Relaxed structures from a DFT study of these cases:
- Al on In's site with added H near the interface of amorphous Al2O3 on bixbyite In2O3(001)
- Al on In's site near the interface of amorphous Al2O3 on bixbyite In2O3(001)

They can include metastable forms and reference structures, such as a clean host or a free molecule. Learned potentials proposed many of the starting structures, and made any amorphous part.

A periodic cell (Al45In47O138), relaxed in HSE06:
230
Lattice="10.1571 0 0 0 10.1571 0 0 0 26.5713" pbc="T T T"
O 9.58 3.225 0.016
O 6.436 3.985 0.196
O 1.943 4.491 0.276
O 3.865 9.491 0.381
In 2.673 7.784 0.974
In 7.867 2.689 1.147
In 0.083 4.948 1.109
In 0.21 9.843 1.101
In 7.611 7.757 1.17
In 5.287 0.575 1.273
In 2.712 2.789 1.265
In 5.359 5.436 1.292
O 9.309 1.244 2.13
O 1.189 6.433 2.161
O 6.312 9.094 2.157
O 4.19 4.048 2.262
O 4.004 6.797 2.346
O 1.709 9.174 2.447
O 8.738 4.135 2.515
O 9.07 8.669 2.498
O 3.662 1.344 2.587
O 6.793 6.346 2.558
O 6.496 1.728 2.655
O 1.369 3.633 2.704
In 2.65 5.248 3.337
In 7.821 0.126 3.355
In 9.981 2.676 3.713
In 0.474 7.76 3.676
In 5.513 7.77 3.695
In 4.917 2.686 3.793
In 2.663 0.157 4.034
In 7.791 5.227 4.104
O 9.097 6.818 4.835
O 4.003 8.736 4.784
O 8.755 1.276 4.895
O 1.346 1.695 4.868
O 6.448 3.676 4.86
O 3.655 4.143 4.931
O 1.727 6.362 4.896
O 6.773 9.194 4.883
O 1.235 9.108 5.248
O 4.119 1.346 5.325
O 9.207 4.024 5.302
O 6.315 6.455 5.276
In 2.682 2.71 6.249
In 0.152 5.599 6.245
In 2.675 7.78 6.234
In 0.123 0.484 6.267
In 7.798 2.666 6.277
In 5.221 4.898 6.263
In 7.73 7.817 6.257
In 5.262 9.988 6.26
O 6.473 1.277 7.236
O 1.258 4.048 7.226
O 4.104 6.451 7.217
O 9.056 9.209 7.216
O 3.662 9.216 7.549
O 1.693 1.282 7.591
O 6.811 4.109 7.561
O 8.713 6.385 7.557
O 4.041 3.657 7.685
O 1.317 6.836 7.654
O 9.034 1.602 7.785
O 6.489 8.889 7.77
Al 7.752 0.183 8.415
In 2.679 5.249 8.448
In 9.899 7.841 8.735
In 0.471 2.684 8.772
In 5.616 2.663 8.755
In 4.882 7.828 8.759
In 2.673 0.172 9.107
In 7.767 5.25 9.091
O 6.88 1.195 9.812
O 6.4 6.802 9.813
O 8.63 9.328 9.795
O 4.044 1.728 9.912
O 9.121 3.697 9.853
O 1.29 8.78 9.869
O 1.706 4.13 9.982
O 3.629 6.402 9.96
O 6.374 4.037 10.288
O 9.181 6.479 10.312
O 4.06 9.156 10.314
O 1.266 1.376 10.351
In 7.798 2.684 11.225
In 7.696 7.835 11.208
In 0.078 10.021 11.238
In 5.22 0.528 11.268
In 2.689 2.691 11.337
In 0.134 4.905 11.29
In 5.245 5.599 11.265
In 2.661 7.827 11.292
O 4.137 4.043 12.157
O 6.28 9.144 12.198
O 1.227 6.44 12.339
O 9.169 1.378 12.352
O 6.415 1.806 12.569
O 8.749 4.119 12.604
O 6.796 6.385 12.564
O 9.072 8.789 12.553
O 1.654 9.209 12.629
O 1.357 3.664 12.736
O 4.018 6.876 12.668
O 3.623 1.312 12.821
In 7.662 0.137 13.407
In 2.734 5.277 13.381
In 0.364 7.784 13.745
In 4.923 2.727 13.83
In 9.993 2.736 13.892
In 5.516 7.742 13.901
In 7.87 5.317 14.108
In 2.562 0.062 14.251
O 3.83 4.241 14.799
O 8.914 6.996 14.819
O 6.987 8.95 14.847
O 4.168 9.053 14.956
O 1.056 1.406 15.055
O 6.715 3.563 15.063
O 8.674 1.121 15.177
O 5.809 1.235 15.173
O 6.127 6.141 15.221
O 2.16 6.268 15.247
O 9.336 4.167 15.301
O 1.096 8.898 15.405
Al 7.252 1.998 15.773
Al 7.998 8.063 15.925
Al 4.781 0.133 16.063
Al 10.142 0.167 16.069
O 3.344 1.157 16.229
Al 6.026 4.735 16.228
Al 3.055 4.917 16.274
O 1.596 3.855 16.397
Al 1.919 2.079 16.702
Al 0.048 4.76 16.695
Al 1.662 7.276 16.653
O 9.137 9.055 16.898
O 4.634 4.094 17.113
O 0.095 6.492 17.166
O 7.065 7.601 17.343
O 7.453 4.872 17.38
O 0.643 1.062 17.511
O 7.299 2.056 17.544
O 2.838 6.102 17.637
O 5.573 9.896 17.567
O 1.458 8.481 18.008
O 9.758 3.928 18.294
Al 9.856 8.139 18.341
Al 7.991 3.473 18.398
Al 7.591 6.318 18.388
O 2.452 2.771 18.451
Al 4.171 3.2 18.552
Al 5.854 8.293 18.564
Al 6.505 0.811 18.709
O 4.141 7.987 18.961
Al 0.763 0.704 19.255
Al 1.095 3.587 19.331
Al 2.598 8.704 19.334
O 5.008 1.81 19.377
Al 3.35 6.209 19.39
O 6.214 6.591 19.391
O 8.902 6.953 19.436
O 6.819 9.405 19.584
O 9.739 9.539 19.589
O 6.937 3.904 19.718
O 4.289 4.56 19.655
O 2.458 0.254 19.757
O 7.713 1.44 20.041
O 0.3 2.192 20.149
O 1.878 4.88 20.232
O 2.118 7.325 20.301
Al 5.946 5.315 20.59
Al 8.24 9.834 20.648
Al 3.932 1.014 20.777
Al 6.491 2.568 20.917
O 4.29 6.263 21.21
Al 8.57 6.784 21.245
Al 3.695 4.241 21.413
Al 9.264 2.266 21.549
O 3.101 2.477 21.512
Al 1.672 6.163 21.633
O 5.534 1.233 21.741
O 7.313 5.679 21.73
O 5.454 3.95 21.788
O 7.901 8.374 21.794
O 3.741 9.506 21.787
O 9.188 0.536 22.009
O 10.06 6.123 21.995
O 7.76 2.946 22.11
Al 3.992 7.721 22.195
O 0.147 3.392 22.488
O 2.49 4.675 22.672
Al 1.824 2.866 22.812
O 2.407 7.35 22.868
O 1.502 0.983 22.965
Al 6.948 4.246 23.087
Al 2.947 0.009 23.218
Al 6.948 8.312 23.341
Al 0.01 0.095 23.41
Al 9.978 4.961 23.397
Al 5.736 1.205 23.486
O 5.231 7.739 23.485
O 0.127 8.594 23.977
O 6.907 10.038 23.989
O 4.119 0.933 24.142
O 6.169 2.743 24.184
O 8.448 4.702 24.164
O 6.141 5.398 24.186
O 7.96 7.419 24.45
Al 1.772 7.709 24.548
O 1.637 3.171 24.595
O 0.874 5.883 24.562
O 2.518 9.355 24.67
O 9.492 1.069 24.792
Al 4.838 6.352 24.908
Al 2.324 4.872 25.171
Al 7.513 5.843 25.246
O 4.107 4.587 25.298
Al 7.929 0.361 25.392
Al 9.464 7.806 25.418
O 3.145 6.816 25.473
Al 0.469 2.268 25.591
Al 5.266 3.273 25.597
Al 3.232 0.482 25.769
O 6.034 6.719 26.309
O 8.623 9.167 26.339
O 0.891 8.094 26.351
O 1.591 1.185 26.546
O 6.949 1.166 26.549
O 4.215 2.01 26.458
O 8.798 6.362 26.553

A periodic cell (Al45In47O138, charge +1, net moment 1 μB), relaxed in HSE06:
230
Lattice="10.1571 0 0 0 10.1571 0 0 0 26.5713" pbc="T T T"
O 9.587 3.225 0.014
O 6.441 3.99 0.193
O 1.949 4.507 0.279
O 3.865 9.5 0.383
In 2.678 7.79 0.956
In 7.869 2.695 1.133
In 0.079 4.963 1.084
In 0.211 9.847 1.088
In 7.605 7.765 1.153
In 5.29 0.585 1.263
In 2.71 2.794 1.251
In 5.353 5.441 1.273
O 9.31 1.247 2.133
O 1.183 6.437 2.156
O 6.312 9.104 2.159
O 4.191 4.055 2.256
O 4.001 6.806 2.342
O 1.706 9.178 2.449
O 8.741 4.14 2.506
O 6.787 6.354 2.549
O 9.064 8.674 2.494
O 3.664 1.351 2.588
O 6.499 1.736 2.653
O 1.376 3.629 2.704
In 7.82 0.132 3.341
In 2.645 5.255 3.309
In 9.977 2.677 3.69
In 0.471 7.768 3.657
In 5.507 7.781 3.673
In 4.917 2.692 3.774
In 2.66 0.162 4.017
In 7.789 5.233 4.076
O 9.096 6.827 4.832
O 4.005 8.752 4.781
O 8.745 1.275 4.906
O 1.342 1.694 4.86
O 6.444 3.681 4.86
O 3.649 4.152 4.919
O 1.729 6.368 4.886
O 6.776 9.213 4.895
O 4.13 1.362 5.337
O 9.201 4.03 5.287
O 6.311 6.465 5.257
O 1.225 9.111 5.257
In 2.668 2.723 6.22
In 5.207 4.92 6.225
In 0.158 5.596 6.21
In 2.68 7.785 6.212
In 7.725 7.809 6.236
In 0.13 0.493 6.253
In 7.796 2.686 6.261
In 5.253 9.995 6.253
O 1.247 4.053 7.218
O 4.107 6.463 7.211
O 6.46 1.298 7.319
O 9.056 9.21 7.272
O 6.794 4.127 7.548
O 8.719 6.385 7.547
O 1.694 1.293 7.591
O 1.328 6.834 7.638
O 3.663 9.216 7.553
O 4.012 3.683 7.666
O 6.493 8.886 7.744
O 9.035 1.614 7.751
Al 7.773 0.168 8.313
In 2.672 5.262 8.432
In 5.562 2.722 8.711
In 9.927 7.805 8.707
In 0.472 2.694 8.76
In 4.882 7.828 8.753
In 2.671 0.174 9.092
In 7.767 5.251 9.075
O 6.397 6.787 9.816
O 7.04 1.008 9.869
O 4.122 1.713 9.909
O 9.121 3.709 9.854
O 1.229 8.798 9.866
O 8.534 9.47 9.851
O 1.708 4.137 9.973
O 3.623 6.407 9.953
O 1.301 1.386 10.348
O 6.377 3.975 10.264
O 9.174 6.522 10.294
O 4.026 9.153 10.317
In 7.676 7.819 11.245
In 2.701 2.708 11.332
In 7.825 2.708 11.27
In 0.142 4.917 11.289
In 5.236 5.593 11.264
In 2.645 7.818 11.294
In 0.106 10.055 11.282
In 5.149 0.491 11.357
O 4.147 4.039 12.15
O 6.262 9.124 12.22
O 1.219 6.45 12.335
O 9.181 1.397 12.371
O 6.412 1.797 12.546
O 9.07 8.798 12.54
O 8.761 4.143 12.603
O 6.787 6.358 12.56
O 1.66 9.216 12.624
O 1.362 3.674 12.725
O 4.014 6.87 12.663
O 3.622 1.309 12.815
In 7.657 0.135 13.424
In 2.73 5.282 13.391
In 4.928 2.727 13.845
In 0.359 7.789 13.756
In 10.015 2.75 13.913
In 5.502 7.724 13.928
In 7.867 5.314 14.126
In 2.553 0.059 14.275
O 3.811 4.22 14.791
O 8.907 7 14.81
O 6.986 8.936 14.848
O 4.168 9.052 14.952
O 1.057 1.415 15.057
O 6.713 3.556 15.062
O 8.674 1.116 15.176
O 5.821 1.221 15.152
O 6.115 6.12 15.22
O 2.176 6.275 15.248
O 9.333 4.169 15.303
O 1.085 8.917 15.389
Al 7.255 1.992 15.779
Al 8.004 8.065 15.934
Al 4.788 0.13 16.061
Al 10.14 0.17 16.076
O 3.349 1.158 16.209
Al 6.039 4.726 16.248
Al 3.059 4.902 16.278
O 1.591 3.852 16.388
Al 1.925 2.08 16.711
Al 0.043 4.749 16.708
Al 1.672 7.246 16.679
O 9.139 9.055 16.902
O 4.635 4.084 17.106
O 0.093 6.482 17.159
O 7.066 7.588 17.339
O 7.466 4.863 17.383
O 0.65 1.06 17.512
O 7.295 2.055 17.542
O 2.838 6.083 17.643
O 5.581 9.893 17.56
O 1.462 8.472 18.002
O 9.763 3.918 18.3
O 2.457 2.775 18.444
Al 7.997 3.459 18.413
Al 7.599 6.312 18.393
Al 9.859 8.144 18.35
Al 4.177 3.2 18.559
Al 5.859 8.287 18.566
Al 6.504 0.809 18.711
O 4.143 7.982 18.95
Al 0.767 0.706 19.262
Al 1.103 3.587 19.341
Al 2.603 8.703 19.332
O 5.007 1.804 19.371
Al 3.357 6.208 19.397
O 6.22 6.59 19.391
O 8.909 6.954 19.436
O 6.823 9.404 19.582
O 9.744 9.541 19.589
O 6.937 3.907 19.719
O 4.296 4.561 19.655
O 2.463 0.254 19.751
O 7.714 1.445 20.03
O 0.308 2.193 20.155
O 1.888 4.879 20.239
O 2.121 7.325 20.299
Al 5.951 5.318 20.596
Al 8.242 9.838 20.648
Al 3.937 1.014 20.777
Al 6.499 2.571 20.92
O 4.296 6.268 21.207
Al 8.576 6.787 21.248
Al 3.7 4.241 21.417
O 3.105 2.478 21.51
Al 9.276 2.271 21.56
Al 1.678 6.166 21.636
O 5.54 1.235 21.738
O 7.319 5.682 21.732
O 5.46 3.952 21.79
O 7.906 8.377 21.792
O 3.746 9.508 21.785
O 9.19 0.539 22.008
O 10.066 6.125 21.996
O 7.769 2.949 22.108
Al 3.998 7.724 22.194
O 0.158 3.397 22.496
O 2.5 4.678 22.68
Al 1.834 2.868 22.817
O 2.414 7.353 22.866
O 1.505 0.986 22.965
Al 6.954 4.248 23.087
Al 2.951 0.011 23.216
Al 6.952 8.315 23.338
Al 0.014 0.095 23.407
Al 9.982 4.966 23.398
Al 5.739 1.207 23.483
O 5.235 7.74 23.486
O 0.133 8.594 23.975
O 6.909 10.04 23.987
O 4.121 0.938 24.14
O 6.175 2.743 24.183
O 8.453 4.704 24.165
O 6.143 5.398 24.189
O 7.965 7.422 24.447
Al 1.776 7.713 24.541
O 1.648 3.172 24.602
O 0.877 5.889 24.566
O 2.521 9.359 24.669
O 9.495 1.069 24.79
Al 4.843 6.364 24.901
Al 2.33 4.877 25.168
Al 7.518 5.845 25.24
O 4.113 4.599 25.309
Al 7.931 0.364 25.386
Al 9.469 7.808 25.412
O 3.15 6.827 25.474
Al 0.471 2.268 25.584
Al 5.27 3.28 25.59
Al 3.235 0.486 25.764
O 6.039 6.732 26.307
O 8.624 9.169 26.336
O 0.891 8.103 26.354
O 1.592 1.188 26.548
O 6.955 1.165 26.55
O 4.219 2.017 26.457
O 8.802 6.365 26.55

A periodic cell (Al45In47O138, charge +1, net moment 1 μB), relaxed in HSE06:
230
Lattice="10.1571 0 0 0 10.1571 0 0 0 26.5713" pbc="T T T"
O 9.59 3.224 0
O 6.451 3.999 0.173
O 1.952 4.508 0.267
O 3.871 9.499 0.372
In 2.68 7.789 0.945
In 7.872 2.697 1.119
In 0.081 4.965 1.068
In 7.608 7.768 1.142
In 0.213 9.846 1.077
In 2.712 2.795 1.239
In 5.294 0.585 1.254
In 5.356 5.443 1.26
O 9.312 1.246 2.12
O 1.186 6.439 2.139
O 4.197 4.054 2.237
O 6.317 9.107 2.152
O 4.005 6.808 2.327
O 1.708 9.177 2.436
O 8.745 4.142 2.485
O 6.791 6.357 2.53
O 9.067 8.675 2.481
O 3.669 1.352 2.575
O 6.505 1.74 2.64
O 1.38 3.628 2.69
In 7.824 0.133 3.333
In 2.65 5.256 3.287
In 0.474 7.769 3.64
In 9.98 2.672 3.668
In 5.51 7.784 3.657
In 4.921 2.694 3.758
In 2.663 0.163 3.997
In 7.794 5.238 4.049
O 1.345 1.688 4.839
O 6.446 3.688 4.842
O 9.102 6.83 4.821
O 4.01 8.763 4.764
O 8.745 1.267 4.905
O 3.649 4.156 4.9
O 1.739 6.369 4.865
O 6.787 9.221 4.9
O 6.317 6.472 5.233
O 4.138 1.373 5.33
O 9.206 4.027 5.253
O 1.224 9.104 5.253
In 0.143 0.489 6.239
In 2.659 2.727 6.194
In 7.795 2.709 6.236
In 5.202 4.936 6.195
In 0.174 5.578 6.171
In 2.701 7.784 6.186
In 7.731 7.795 6.224
In 5.246 10 6.239
O 1.238 4.046 7.206
O 4.128 6.475 7.205
O 9.074 9.2 7.338
O 6.452 1.314 7.357
O 6.78 4.142 7.531
O 8.738 6.363 7.528
O 1.688 1.296 7.585
O 3.987 3.695 7.644
O 1.368 6.816 7.61
O 3.672 9.219 7.552
O 9.024 1.621 7.711
O 6.514 8.899 7.728
Al 7.774 0.192 8.165
In 2.68 5.26 8.422
In 0.467 2.701 8.748
In 5.521 2.768 8.687
In 9.989 7.733 8.667
In 4.889 7.834 8.749
In 2.667 0.178 9.081
In 7.763 5.25 9.061
O 6.4 6.79 9.829
O 4.174 1.693 9.927
O 9.12 3.715 9.862
O 1.15 8.827 9.882
O 7.308 0.757 9.954
O 1.71 4.147 9.972
O 3.62 6.406 9.954
O 8.326 9.834 9.952
O 1.323 1.405 10.349
O 6.386 3.947 10.26
O 9.159 6.565 10.289
O 3.989 9.144 10.323
In 2.712 2.728 11.326
In 7.842 2.739 11.312
In 0.15 4.928 11.287
In 5.22 5.585 11.261
In 2.622 7.804 11.293
In 7.65 7.765 11.31
In 0.158 10.11 11.349
In 5.069 0.449 11.437
O 4.158 4.031 12.166
O 6.245 9.101 12.241
O 1.207 6.458 12.348
O 9.189 1.418 12.414
O 6.405 1.777 12.522
O 9.065 8.809 12.508
O 8.774 4.167 12.621
O 6.764 6.323 12.589
O 1.669 9.22 12.643
O 1.371 3.685 12.731
O 4.003 6.867 12.671
O 3.605 1.31 12.846
In 7.647 0.134 13.43
In 2.726 5.286 13.406
In 0.35 7.796 13.764
In 4.929 2.734 13.853
In 10.035 2.771 13.935
In 5.479 7.708 13.96
In 7.864 5.311 14.155
In 2.542 0.06 14.311
O 3.806 4.22 14.802
O 8.898 7.01 14.814
O 6.979 8.93 14.852
O 4.16 9.048 14.974
O 5.819 1.216 15.147
O 1.054 1.429 15.081
O 6.71 3.55 15.071
O 8.668 1.105 15.192
O 6.106 6.114 15.245
O 9.327 4.17 15.325
O 2.181 6.279 15.265
O 1.064 8.935 15.39
Al 7.252 1.985 15.787
Al 8 8.072 15.946
Al 4.788 0.131 16.072
Al 10.126 0.176 16.089
O 3.348 1.158 16.227
Al 6.036 4.717 16.266
Al 3.06 4.898 16.291
O 1.588 3.853 16.4
Al 1.921 2.08 16.728
Al 0.04 4.745 16.729
Al 1.675 7.228 16.705
O 9.133 9.056 16.918
O 4.631 4.074 17.116
O 0.09 6.478 17.168
O 7.064 7.584 17.346
O 7.468 4.857 17.392
O 0.644 1.06 17.527
O 7.288 2.054 17.547
O 5.586 9.89 17.563
O 2.838 6.074 17.659
O 1.46 8.468 18.007
O 9.761 3.914 18.316
Al 7.995 3.45 18.425
Al 7.597 6.309 18.4
Al 9.856 8.145 18.36
O 2.453 2.773 18.455
Al 4.173 3.194 18.57
Al 5.858 8.284 18.572
Al 6.502 0.806 18.718
O 4.142 7.982 18.953
Al 0.764 0.703 19.274
Al 2.601 8.701 19.339
O 5.003 1.797 19.373
Al 1.102 3.583 19.357
Al 3.361 6.206 19.411
O 6.215 6.585 19.392
O 8.907 6.952 19.441
O 6.82 9.401 19.588
O 9.744 9.537 19.599
O 6.93 3.903 19.722
O 4.294 4.557 19.662
O 2.46 0.251 19.755
O 7.713 1.445 20.027
O 0.308 2.189 20.167
O 1.888 4.875 20.251
O 2.119 7.321 20.302
Al 5.95 5.314 20.599
Al 8.24 9.836 20.653
Al 3.937 1.01 20.779
Al 6.5 2.568 20.924
O 4.296 6.267 21.208
Al 8.576 6.786 21.253
Al 3.701 4.237 21.423
O 3.106 2.476 21.51
Al 9.28 2.27 21.571
Al 1.676 6.164 21.642
O 5.542 1.231 21.736
O 7.319 5.679 21.73
O 5.46 3.949 21.794
O 7.904 8.376 21.792
O 3.745 9.506 21.781
O 9.186 0.538 22.01
O 10.065 6.122 21.997
O 7.771 2.949 22.108
Al 3.997 7.724 22.194
O 0.16 3.397 22.501
O 2.505 4.676 22.689
Al 1.837 2.864 22.819
O 2.414 7.353 22.865
O 1.503 0.982 22.955
Al 6.953 4.245 23.088
Al 2.948 0.008 23.211
Al 6.951 8.312 23.338
Al 0.015 0.089 23.404
Al 9.978 4.965 23.4
Al 5.739 1.203 23.482
O 5.234 7.741 23.483
O 0.132 8.588 23.965
O 6.909 10.037 23.982
O 4.12 0.935 24.133
O 6.175 2.741 24.176
O 8.45 4.699 24.164
O 6.141 5.399 24.18
O 7.965 7.415 24.439
Al 1.775 7.713 24.541
O 1.657 3.163 24.599
O 0.877 5.884 24.561
O 2.517 9.36 24.665
O 9.499 1.066 24.784
Al 4.843 6.364 24.895
Al 2.334 4.873 25.156
Al 7.513 5.84 25.24
O 4.116 4.599 25.304
Al 7.934 0.363 25.379
Al 9.467 7.803 25.403
O 3.151 6.826 25.464
Al 0.476 2.263 25.578
Al 5.272 3.281 25.583
Al 3.237 0.486 25.758
O 6.04 6.736 26.295
O 0.891 8.098 26.341
O 8.625 9.167 26.324
O 4.223 2.017 26.446
O 1.595 1.184 26.541
O 6.957 1.167 26.538
O 8.802 6.363 26.541

A periodic cell (Al45In47O138, charge -1, net moment 1 μB), relaxed in HSE06:
230
Lattice="10.1571 0 0 0 10.1571 0 0 0 26.5713" pbc="T T T"
O 9.577 3.228 0.005
O 6.444 3.994 0.176
O 1.94 4.48 0.265
O 3.868 9.486 0.366
In 2.67 7.784 0.98
In 7.867 2.69 1.146
In 0.087 4.943 1.119
In 0.21 9.846 1.104
In 7.62 7.756 1.176
In 5.287 0.57 1.273
In 2.715 2.788 1.269
In 5.367 5.437 1.296
O 9.308 1.248 2.121
O 1.192 6.437 2.153
O 6.315 9.093 2.151
O 4.196 4.043 2.253
O 4.008 6.795 2.335
O 1.712 9.174 2.436
O 8.737 4.136 2.508
O 9.075 8.671 2.49
O 3.664 1.341 2.577
O 6.499 1.73 2.643
O 6.8 6.346 2.553
O 1.368 3.638 2.695
In 2.656 5.25 3.342
In 7.822 0.128 3.36
In 9.984 2.676 3.716
In 0.475 7.759 3.68
In 5.512 7.769 3.699
In 4.922 2.684 3.794
In 2.665 0.157 4.035
In 7.793 5.227 4.107
O 9.097 6.82 4.834
O 4 8.738 4.782
O 8.757 1.275 4.897
O 1.349 1.696 4.863
O 6.453 3.674 4.86
O 3.659 4.143 4.927
O 1.727 6.361 4.895
O 6.773 9.196 4.883
O 1.233 9.107 5.245
O 4.122 1.349 5.321
O 9.211 4.022 5.299
O 6.316 6.456 5.272
In 2.682 2.711 6.25
In 0.154 5.596 6.248
In 2.677 7.781 6.236
In 0.124 0.481 6.269
In 7.801 2.666 6.281
In 5.223 4.901 6.264
In 7.731 7.818 6.26
In 5.263 9.992 6.263
O 6.473 1.278 7.244
O 1.257 4.046 7.233
O 4.108 6.453 7.223
O 9.057 9.209 7.226
O 1.692 1.281 7.592
O 6.812 4.109 7.565
O 8.717 6.384 7.561
O 3.666 9.218 7.553
O 4.04 3.658 7.689
O 1.323 6.836 7.66
O 9.031 1.598 7.795
O 6.495 8.893 7.78
Al 7.754 0.181 8.416
In 2.682 5.249 8.451
In 9.904 7.84 8.735
In 0.469 2.683 8.771
In 5.614 2.664 8.754
In 4.887 7.828 8.758
In 2.674 0.172 9.106
In 7.769 5.25 9.089
O 6.881 1.192 9.822
O 6.403 6.801 9.821
O 8.632 9.329 9.806
O 4.045 1.73 9.923
O 9.123 3.697 9.862
O 1.292 8.779 9.88
O 1.709 4.132 9.994
O 3.632 6.398 9.972
O 6.375 4.034 10.297
O 9.183 6.482 10.321
O 4.064 9.155 10.321
O 1.266 1.378 10.359
In 7.801 2.681 11.223
In 7.697 7.836 11.205
In 0.077 10.022 11.235
In 5.228 0.526 11.261
In 2.689 2.692 11.337
In 0.137 4.907 11.289
In 5.247 5.598 11.264
In 2.663 7.826 11.291
O 4.142 4.042 12.17
O 6.279 9.141 12.208
O 9.173 1.378 12.364
O 1.228 6.439 12.35
O 6.421 1.803 12.579
O 8.754 4.118 12.613
O 6.796 6.387 12.573
O 9.07 8.79 12.563
O 1.651 9.207 12.639
O 4.017 6.878 12.68
O 3.623 1.314 12.836
O 1.365 3.664 12.752
In 7.665 0.136 13.405
In 2.738 5.277 13.382
In 0.362 7.784 13.743
In 4.925 2.731 13.824
In 9.996 2.738 13.89
In 5.518 7.747 13.898
In 7.872 5.32 14.106
In 2.563 0.062 14.247
O 3.845 4.256 14.81
O 8.915 6.996 14.831
O 6.983 8.958 14.856
O 4.164 9.053 14.969
O 1.058 1.403 15.064
O 6.718 3.566 15.067
O 8.675 1.119 15.189
O 5.803 1.243 15.185
O 6.131 6.151 15.232
O 9.338 4.166 15.31
O 2.153 6.266 15.253
O 1.097 8.89 15.418
Al 7.252 1.999 15.773
Al 7.993 8.065 15.926
Al 4.778 0.137 16.068
Al 10.139 0.167 16.071
Al 6.017 4.736 16.221
O 3.344 1.159 16.251
Al 3.054 4.924 16.276
O 1.599 3.857 16.407
Al 1.658 7.291 16.645
Al 1.915 2.077 16.704
Al 0.051 4.766 16.695
O 9.134 9.054 16.903
O 4.634 4.096 17.121
O 0.098 6.496 17.176
O 7.063 7.606 17.348
O 7.446 4.875 17.38
O 0.637 1.063 17.515
O 7.298 2.056 17.546
O 2.84 6.111 17.637
O 5.571 9.896 17.571
O 1.457 8.485 18.012
O 9.753 3.931 18.293
Al 9.856 8.135 18.341
Al 7.986 3.477 18.392
Al 7.587 6.319 18.386
O 2.448 2.767 18.457
Al 4.166 3.196 18.552
Al 5.851 8.294 18.565
Al 6.505 0.811 18.709
O 4.14 7.99 18.967
Al 0.76 0.701 19.255
Al 1.089 3.587 19.327
Al 2.596 8.705 19.337
O 5.006 1.808 19.377
Al 3.339 6.206 19.39
O 6.21 6.59 19.39
O 8.898 6.952 19.436
O 6.816 9.405 19.587
O 9.737 9.536 19.591
O 6.933 3.9 19.714
O 4.282 4.556 19.656
O 2.455 0.255 19.758
O 7.711 1.437 20.042
O 0.296 2.191 20.146
O 1.867 4.888 20.217
O 2.114 7.327 20.303
Al 5.944 5.313 20.587
Al 8.238 9.831 20.648
Al 3.931 1.012 20.776
Al 6.49 2.566 20.914
O 4.288 6.261 21.207
Al 8.568 6.783 21.245
Al 3.698 4.238 21.412
Al 9.261 2.264 21.546
O 3.1 2.477 21.506
Al 1.668 6.161 21.633
O 5.533 1.231 21.738
O 7.312 5.675 21.722
O 5.454 3.947 21.783
O 7.899 8.373 21.79
O 3.738 9.505 21.78
O 9.186 0.535 22.006
O 10.056 6.12 21.991
O 7.758 2.945 22.105
Al 3.988 7.719 22.193
O 0.144 3.393 22.478
O 2.484 4.675 22.654
Al 1.821 2.865 22.805
O 2.403 7.351 22.863
O 1.5 0.981 22.951
Al 6.947 4.242 23.087
Al 2.945 0.007 23.212
Al 6.946 8.311 23.34
Al 0.009 0.094 23.408
Al 9.974 4.957 23.396
Al 5.736 1.203 23.485
O 5.23 7.744 23.475
O 0.122 8.592 23.966
O 6.91 10.039 23.982
O 4.117 0.932 24.132
O 6.166 2.744 24.174
O 8.443 4.699 24.159
O 6.139 5.403 24.17
O 7.96 7.413 24.439
O 0.874 5.877 24.549
O 1.633 3.172 24.581
Al 1.768 7.708 24.55
O 2.516 9.354 24.662
O 9.493 1.075 24.781
Al 4.834 6.341 24.906
Al 2.325 4.874 25.169
Al 7.504 5.84 25.249
O 4.105 4.577 25.276
Al 7.932 0.365 25.389
Al 9.46 7.804 25.413
O 3.142 6.804 25.456
Al 0.472 2.271 25.59
Al 5.266 3.268 25.595
Al 3.231 0.482 25.766
O 6.029 6.713 26.295
O 0.894 8.084 26.33
O 8.625 9.169 26.328
O 4.216 2.008 26.448
O 1.594 1.184 26.53
O 6.944 1.174 26.532
O 8.796 6.364 26.542
